Relaxed structures: P3121 GeO2(01-11) on I-42d CuAlTe2(110)

3 cells of GeO2(01-11) on 2 of CuAlTe2(110), with [1-213] along [1-11]; the film is strained by −0.6% and −2.1% in the plane and +1.6% along its normal. The learned potential PET-MAD placed the film on the substrate, for up to three pairs of terminations. DFT then relaxed up to 6 Å on each side of the interface, with the rest of the substrate held and the rest of the film rigid, and the same atoms of each slab alone.

The interface (18 Al, 18 Cu, 54 Ge, 108 O and 36 Te atoms), relaxed in r2SCAN+rVV10:
234
Lattice="7.3394 0 0 2.5272 13.8676 0 0 0 53.76" pbc="T T F"
Te 7.248 2.566 6.687
Te 4.842 9.5 6.687
Te 2.344 6.087 7.029
Te 7.277 13.021 7.029
Cu 6.935 0.307 7.728
Cu 4.529 7.241 7.728
Al 1.873 3.648 7.82
Al 6.806 10.581 7.82
Cu 6.497 3.397 8.981
Cu 4.091 10.33 8.981
Al 3.651 0.074 9.193
Te 3.84 2.682 9.218
Te 6.152 5.999 9.202
Al 8.584 7.007 9.193
Te 8.774 9.615 9.218
Te 3.746 12.933 9.202
Te 7.397 2.599 11.28
Cu 2.492 3.472 11.263
Al 4.923 6.899 11.323
Te 4.991 9.533 11.28
Cu 7.425 10.406 11.263
Al 9.856 13.833 11.323
Te 2.444 6.05 11.352
Te 7.377 12.984 11.352
Cu 3.67 0 13.44
Te 3.663 2.569 13.402
Al 6.136 3.467 13.44
Cu 1.264 6.934 13.44
Te 8.596 9.503 13.402
Al 3.73 10.401 13.44
Te 6.173 6.098 13.478
Te 3.767 13.032 13.478
Te 2.504 6.098 15.53
Te 7.437 13.032 15.53
Cu 0 0 15.567
Te 7.333 2.569 15.605
Al 2.467 3.467 15.567
Cu 4.933 6.934 15.567
Te 4.926 9.503 15.605
Al 7.4 10.401 15.567
Al 3.67 0 17.695
Te 3.707 2.631 17.733
Cu 6.136 3.467 17.695
Te 6.13 6.036 17.657
Al 1.264 6.934 17.695
Te 8.64 9.565 17.733
Cu 3.73 10.401 17.695
Te 3.724 12.97 17.657
Al 0.016 0.018 19.834
Te 7.301 2.655 19.818
Cu 2.405 3.432 19.775
Te 2.449 5.995 19.824
Te 4.991 9.551 19.767
Te 7.43 12.897 19.807
Al 4.949 6.924 19.879
Cu 7.46 10.306 19.904
Te 3.585 2.435 21.792
Cu 8.554 7.017 21.822
Cu 6.263 13.728 21.934
Al 5.997 3.483 22
Al 3.733 10.313 21.953
Te 3.798 12.992 21.974
Te 6.12 6.154 22.12
Te 8.567 9.572 22.075
Cu 6.994 0.186 23.614
Al 2.189 3.561 23.74
Te 2.571 6.124 23.729
Te 7.532 12.56 23.809
Te 7.068 2.645 24.202
Te 4.808 9.72 24.237
Cu 4.746 7.163 24.498
Al 7.341 9.994 24.893
O 3.021 3.008 25.11
O 7.952 8.443 25.333
O 6.55 13.116 25.474
Ge 1.528 7.827 26.672
O 3.09 8.509 26.745
O 7.356 10.708 26.685
O 9.103 13.062 26.659
Ge 3 2.967 26.796
O 1.524 6.058 26.766
Ge 7.487 12.557 26.855
Ge 4.667 7.653 26.963
O 3.456 1.353 27.17
Ge 3.329 12.231 27.232
O 4.215 4.143 27.302
O 1.597 3.455 27.749
O 5.325 9.118 27.889
Ge 1.08 5.078 28.121
Ge 6.944 9.624 28.15
O 6.662 5.053 28.201
O 8.038 8.279 28.16
O 6.607 12.831 28.334
O 3.765 13.741 28.338
Ge 2.899 0.263 28.408
Ge 5.412 3.919 28.485
O 4.106 6.662 28.492
O 2.375 11.29 28.57
O 5.747 2.239 28.692
O 1.544 5.656 29.727
O 7.239 10.368 29.702
O 3.293 1.143 29.89
Ge 4.754 6.502 30.044
Ge 3.105 10.878 30.057
O 4.703 11.621 30.14
Ge 6.441 1.607 30.161
O 0.634 2.424 30.221
O 4.833 4.582 30.187
O 6.361 7.107 30.232
O 3.272 9.137 30.3
O 8.95 13.766 30.271
Ge 2.064 1.755 30.929
Ge 7.797 6.394 30.895
Ge 6.142 11.029 30.889
O 5.502 2.16 31.54
O 3.898 6.782 31.54
O 2.293 11.405 31.54
O 2.79 3.116 31.732
Ge 4.479 3.558 31.689
O 8.526 7.738 31.732
Ge 2.875 8.181 31.689
O 6.922 12.361 31.732
Ge 8.61 12.803 31.689
O 1.527 0.518 32.022
O 7.263 5.141 32.022
O 5.659 9.764 32.022
O 4.799 4.322 33.223
O 3.195 8.945 33.223
O 8.93 13.567 33.223
Ge 2.217 0.153 33.583
O 3.803 0.891 33.57
Ge 7.953 4.776 33.583
O 2.199 5.514 33.57
Ge 6.349 9.398 33.583
O 7.935 10.136 33.57
O 0.643 3.04 33.719
O 6.379 7.663 33.719
O 4.775 12.285 33.719
Ge 5.227 0.299 34.373
Ge 3.623 4.921 34.373
Ge 2.019 9.544 34.373
O 1.338 0.688 34.999
O 7.074 5.311 34.999
O 5.47 9.933 34.999
Ge 7.655 2.087 35.147
Ge 6.051 6.709 35.147
Ge 4.447 11.332 35.147
O 5.967 1.644 35.19
O 4.363 6.266 35.19
O 2.759 10.889 35.19
O 3.099 3.669 35.48
O 8.835 8.292 35.48
O 7.231 12.914 35.48
O 0.635 2.85 36.681
O 6.371 7.473 36.681
O 4.767 12.095 36.681
Ge 3.79 3.304 37.041
O 5.376 4.042 37.028
Ge 2.185 7.927 37.041
O 3.771 8.665 37.028
Ge 7.921 12.549 37.041
O 9.507 13.287 37.028
O 3.82 1.569 37.178
O 2.216 6.191 37.178
O 7.951 10.814 37.178
Ge 6.799 3.449 37.831
Ge 5.195 8.072 37.831
Ge 3.591 12.694 37.831
O 2.911 3.839 38.457
O 8.646 8.461 38.457
O 7.042 13.084 38.457
O 1.804 0.172 38.649
Ge 3.492 0.615 38.605
O 7.539 4.794 38.649
Ge 1.888 5.237 38.605
O 5.935 9.417 38.649
Ge 7.623 9.86 38.605
O 6.276 2.197 38.939
O 4.672 6.82 38.939
O 3.068 11.442 38.939
O 3.812 1.379 40.14
O 2.208 6.001 40.14
O 7.943 10.624 40.14
Ge 6.966 1.832 40.5
O 1.212 2.57 40.487
Ge 5.362 6.455 40.5
O 6.948 7.193 40.487
Ge 3.758 11.077 40.5
O 5.344 11.815 40.487
O 6.996 0.097 40.636
O 5.392 4.719 40.636
O 3.788 9.342 40.636
Ge 2.626 1.955 41.281
Ge 8.361 6.577 41.281
Ge 6.757 11.2 41.281
O 3.322 3.405 41.94
O 1.718 8.028 41.94
O 7.453 12.65 41.94
Ge 4.987 3.779 42.036
Ge 3.383 8.401 42.036
Ge 9.118 13.024 42.036
O 6.117 2.377 42.05
O 4.513 6.999 42.05
O 2.909 11.622 42.05
O 2.144 0.738 42.409
O 7.88 5.36 42.409
O 6.276 9.983 42.409
O 5.271 4.598 43.54
O 3.667 9.22 43.54
O 9.403 13.843 43.54
O 4.341 1.511 43.926
O 2.737 6.133 43.926
O 8.472 10.756 43.926
Ge 2.884 0.482 44.001
Ge 6.044 1.419 44.018
Ge 1.28 5.105 44.001
Ge 4.44 6.041 44.018
Ge 7.015 9.728 44.001
Ge 2.836 10.664 44.018
O 1.645 3.425 44.121
O 7.38 8.047 44.121
O 5.776 12.67 44.121
O 1.821 0.956 45.263
O 6.726 2.323 45.254
O 7.556 5.578 45.263
O 5.122 6.946 45.254
O 5.953 10.201 45.263
O 3.518 11.569 45.254
Ge 1.183 2.564 45.646
Ge 6.919 7.187 45.646
Ge 5.315 11.81 45.646
O 1.515 3.328 47.07
O 7.251 7.95 47.07
O 5.647 12.573 47.07

The strained slab of P3121 GeO2(01-11) alone (54 Ge and 108 O atoms), relaxed in r2SCAN+rVV10:
162
Lattice="7.3394 0 0 2.5272 13.8676 0 0 0 35.84" pbc="T T F"
O 2.177 3.406 6.957
Ge 2.845 3.047 8.403
O 8.712 13.048 8.529
O 7.035 8.164 8.626
O 5.523 12.819 8.654
O 2.8 8.51 8.76
O 3.597 1.533 8.901
O 1.61 5.902 8.886
O 4.22 4.182 8.993
O 7.532 10.628 8.983
Ge 8.606 7.58 9.069
Ge 7.122 12.28 9.115
Ge 2.666 12.888 9.614
O 1.804 3.279 9.909
Ge 3.057 0.313 10.018
O 1.183 0.246 10.117
Ge 5.382 3.749 10.119
Ge 3.843 8.469 10.124
Ge 7.024 9.348 10.1
Ge 1.11 4.808 10.156
O 6.681 4.877 10.203
O 5.201 9.485 10.224
O 2.61 11.354 10.436
O 5.761 2.118 10.533
O 4.017 6.8 10.572
O 8.365 8.218 10.724
O 6.961 13.138 10.65
O 3.16 1.218 11.607
O 7.294 10.316 11.643
O 1.578 5.548 11.706
O 4.767 4.514 12.032
Ge 4.798 6.307 12.034
Ge 3.222 11.001 12.038
Ge 6.438 1.647 12.067
O 6.344 7.045 12.101
O 3.274 9.188 12.065
O 4.762 11.749 12.111
O 0.576 2.518 12.21
O 9.128 13.783 12.194
Ge 2.047 1.776 12.765
Ge 7.821 6.385 12.761
Ge 6.212 11.018 12.759
O 5.482 2.177 13.421
O 3.878 6.799 13.421
O 2.274 11.422 13.421
O 2.771 3.133 13.613
Ge 4.46 3.576 13.569
O 8.507 7.755 13.613
Ge 2.856 8.198 13.569
O 6.903 12.378 13.613
Ge 8.591 12.821 13.569
O 1.508 0.536 13.902
O 7.244 5.158 13.902
O 5.639 9.781 13.902
O 4.78 4.34 15.103
O 3.175 8.962 15.103
O 8.911 13.585 15.103
Ge 2.198 0.171 15.464
O 3.784 0.909 15.45
Ge 7.934 4.793 15.464
O 2.18 5.531 15.45
Ge 6.33 9.416 15.464
O 7.916 10.154 15.45
O 0.624 3.058 15.6
O 6.36 7.68 15.6
O 4.755 12.303 15.6
Ge 5.208 0.316 16.253
Ge 3.604 4.938 16.253
Ge 2 9.561 16.253
O 1.319 0.705 16.879
O 7.055 5.328 16.879
O 5.451 9.95 16.879
Ge 7.636 2.104 17.028
Ge 6.032 6.726 17.028
Ge 4.428 11.349 17.028
O 5.948 1.661 17.071
O 4.344 6.283 17.071
O 2.74 10.906 17.071
O 3.08 3.686 17.361
O 8.816 8.309 17.361
O 7.212 12.931 17.361
O 0.616 2.868 18.562
O 6.352 7.49 18.562
O 4.748 12.113 18.562
Ge 3.77 3.321 18.922
O 5.356 4.059 18.909
Ge 2.166 7.944 18.922
O 3.752 8.682 18.909
Ge 7.902 12.566 18.922
O 9.488 13.304 18.909
O 3.8 1.586 19.058
O 2.196 6.208 19.058
O 7.932 10.831 19.058
Ge 6.78 3.467 19.712
Ge 5.176 8.089 19.712
Ge 3.572 12.712 19.712
O 2.892 3.856 20.338
O 8.627 8.478 20.338
O 7.023 13.101 20.338
O 1.784 0.189 20.529
Ge 3.473 0.632 20.486
O 7.52 4.812 20.529
Ge 1.869 5.254 20.486
O 5.916 9.434 20.529
Ge 7.604 9.877 20.486
O 6.257 2.214 20.819
O 4.652 6.837 20.819
O 3.049 11.46 20.819
O 3.793 1.396 22.02
O 2.189 6.018 22.02
O 7.924 10.641 22.02
Ge 6.947 1.849 22.38
O 1.193 2.587 22.367
Ge 5.343 6.472 22.38
O 6.929 7.21 22.367
Ge 3.738 11.094 22.38
O 5.324 11.832 22.367
O 6.977 0.114 22.517
O 5.373 4.736 22.517
O 3.769 9.359 22.517
Ge 2.607 1.972 23.162
Ge 8.342 6.595 23.162
Ge 6.738 11.217 23.162
O 3.303 3.422 23.821
O 1.698 8.045 23.821
O 7.434 12.668 23.821
O 6.098 2.394 23.931
Ge 4.968 3.796 23.916
O 4.494 7.017 23.931
Ge 3.364 8.418 23.916
O 2.89 11.639 23.931
Ge 9.099 13.041 23.916
O 2.125 0.755 24.29
O 7.861 5.378 24.29
O 6.257 10 24.29
O 5.252 4.615 25.421
O 3.648 9.238 25.421
O 9.384 13.86 25.421
O 4.322 1.528 25.806
O 2.718 6.15 25.806
O 8.453 10.773 25.806
Ge 2.864 0.5 25.881
Ge 6.025 1.436 25.899
Ge 1.26 5.122 25.881
Ge 4.421 6.058 25.899
Ge 6.996 9.745 25.881
Ge 2.817 10.681 25.899
O 1.625 3.442 26.002
O 7.361 8.064 26.002
O 5.757 12.687 26.002
O 1.802 0.973 27.143
O 6.707 2.341 27.135
O 7.537 5.596 27.143
O 5.103 6.963 27.135
O 5.933 10.218 27.143
O 3.499 11.586 27.135
Ge 1.164 2.582 27.526
Ge 6.899 7.204 27.526
Ge 5.295 11.827 27.526
O 1.496 3.345 28.951
O 7.232 7.967 28.951
O 5.628 12.59 28.951
